Relaxed surfaces of Ir3Ti4 (I4/mmm)

Miller indices refer to the conventional cell with roughly a = 2.9 Å, c = 24.3 Å. A slab's termination, or an adsorbate's site, needn't be the most stable one. Unless it was free, the lattice is the bulk crystal's, which may come from another functional.

A (107) slab (15 Ir and 20 Ti atoms, net moment 2.6 μB), relaxed in r2SCAN with the first 7 atoms held:
35
Lattice="2.986 0 0 -1.493 15.7985 0 0 0 23.7267" pbc="T T F"
Ti 0 8.703 11.829
Ir 1.493 1.971 11.863
Ti 0 4.233 11.868
Ir 1.493 6.474 11.854
Ti 1.493 11.038 11.898
Ir 0 13.267 11.873
Ti 1.493 15.508 11.859
Ti 0 4.227 7.322
Ti 0 8.654 7.294
Ti 0 12.934 7.28
Ti 1.493 15.611 7.41
Ir 1.493 2.028 7.64
Ir 1.493 6.438 7.592
Ir 1.493 10.844 7.559
Ti 0 1.984 9.639
Ir 1.493 4.258 9.647
Ti 0 6.477 9.611
Ir 1.493 8.666 9.604
Ti 0 10.917 9.609
Ti 1.493 13.27 9.595
Ir 0 15.47 9.619
Ti 0 1.959 14.087
Ir 1.493 4.271 14.108
Ti 0 6.472 14.131
Ti 1.493 8.824 14.118
Ir 0 11.076 14.122
Ti 1.493 13.264 14.116
Ir 0 15.483 14.08
Ir 1.493 1.914 16.087
Ir 0 13.303 16.134
Ir 0 8.897 16.168
Ti 0 4.13 16.317
Ti 1.493 6.807 16.447
Ti 1.493 11.088 16.433
Ti 1.493 15.515 16.405

A (105) slab (15 Ir and 20 Ti atoms, net moment 1.6 μB), relaxed in r2SCAN with the first 13 atoms held:
35
Lattice="2.986 0 0 -1.493 14.0034 0 0 0 27.0269" pbc="T T F"
Ti 0 3.811 11.345
Ir 1.493 1.601 11.717
Ti 1.493 13.409 12.098
Ti 0 11.092 12.403
Ir 1.493 8.896 12.784
Ti 0 6.686 13.156
Ir 1.493 4.453 13.513
Ti 0 2.219 13.871
Ir 1.493 0.009 14.243
Ti 1.493 11.817 14.624
Ti 0 9.5 14.929
Ir 1.493 7.304 15.31
Ti 0 5.094 15.682
Ti 1.493 0.274 7.259
Ir 1.493 12.367 7.895
Ti 0 10.14 8.007
Ir 1.493 7.992 8.649
Ti 0 5.752 8.75
Ir 1.493 3.596 9.33
Ti 0 1.31 9.432
Ti 0 12.87 9.883
Ir 1.493 10.58 10.243
Ti 0 8.372 10.615
Ir 1.493 6.073 10.993
Ir 1.493 2.832 16.034
Ti 0 0.533 16.412
Ir 0 12.329 16.784
Ti 1.493 10.039 17.143
Ti 0 7.595 17.595
Ir 1.493 5.309 17.697
Ti 0 3.153 18.277
Ir 1.493 0.913 18.378
Ti 1.493 12.769 19.02
Ir 0 10.541 19.132
Ti 1.493 8.631 19.767

A (110) slab (15 Ir and 20 Ti atoms), relaxed in r2SCAN:
35
Lattice="4.2229 0 0 -2.1114 11.8477 0 0 0 23.1458" pbc="T T F"
Ti 2.111 1.562 7.179
Ti 2.111 4.631 7.239
Ti 0 7.217 7.239
Ti 0 10.286 7.179
Ir 0 0 7.546
Ir 0 3.161 7.472
Ir 2.111 8.687 7.472
Ti 0 5.04 9.305
Ti 2.111 6.808 9.305
Ir 2.111 0 9.54
Ti 0 1.672 9.474
Ir 2.111 3.395 9.474
Ir 0 8.453 9.474
Ti 2.111 10.176 9.474
Ir 0 0 11.573
Ti 2.111 1.728 11.573
Ir 0 3.405 11.573
Ti 2.111 5.044 11.573
Ti 0 6.804 11.573
Ir 2.111 8.443 11.573
Ti 0 10.12 11.573
Ir 2.111 0 13.606
Ti 0 1.672 13.671
Ir 2.111 3.395 13.671
Ir 0 8.453 13.671
Ti 2.111 10.176 13.671
Ti 0 5.04 13.841
Ti 2.111 6.808 13.841
Ir 0 0 15.6
Ir 0 3.161 15.674
Ir 2.111 8.687 15.674
Ti 2.111 4.631 15.907
Ti 0 7.217 15.907
Ti 2.111 1.562 15.966
Ti 0 10.286 15.966

A (112) slab (15 Ir and 20 Ti atoms, net moment 1.2 μB), relaxed in r2SCAN:
35
Lattice="4.2229 0 0 0 12.0344 0 0 0 24.778" pbc="T T F"
Ti 0 7.463 7.192
Ir 2.111 8.658 7.835
Ti 0 10.346 7.968
Ti 0 1.345 8.413
Ir 2.111 11.825 8.485
Ti 0 4.355 8.925
Ir 2.111 2.856 8.964
Ti 2.111 6.389 9.219
Ir 0 7.826 9.657
Ti 2.111 9.773 10.064
Ir 0 11.546 10.442
Ti 2.111 1.007 10.735
Ir 0 2.617 11.001
Ti 2.111 4.201 11.137
Ti 0 5.893 11.394
Ir 2.111 7.474 11.667
Ti 0 9.206 11.912
Ir 2.111 10.923 12.389
Ti 0 0.605 12.867
Ir 2.111 2.337 13.111
Ti 0 3.918 13.384
Ti 2.111 5.611 13.641
Ir 0 7.194 13.777
Ti 2.111 8.805 14.043
Ir 0 10.3 14.336
Ti 2.111 0.039 14.715
Ir 0 1.986 15.121
Ti 2.111 3.423 15.559
Ir 2.111 6.956 15.814
Ti 0 5.456 15.853
Ir 2.111 10.021 16.293
Ti 0 8.467 16.365
Ti 0 11.5 16.81
Ir 2.111 1.154 16.943
Ti 0 2.348 17.586
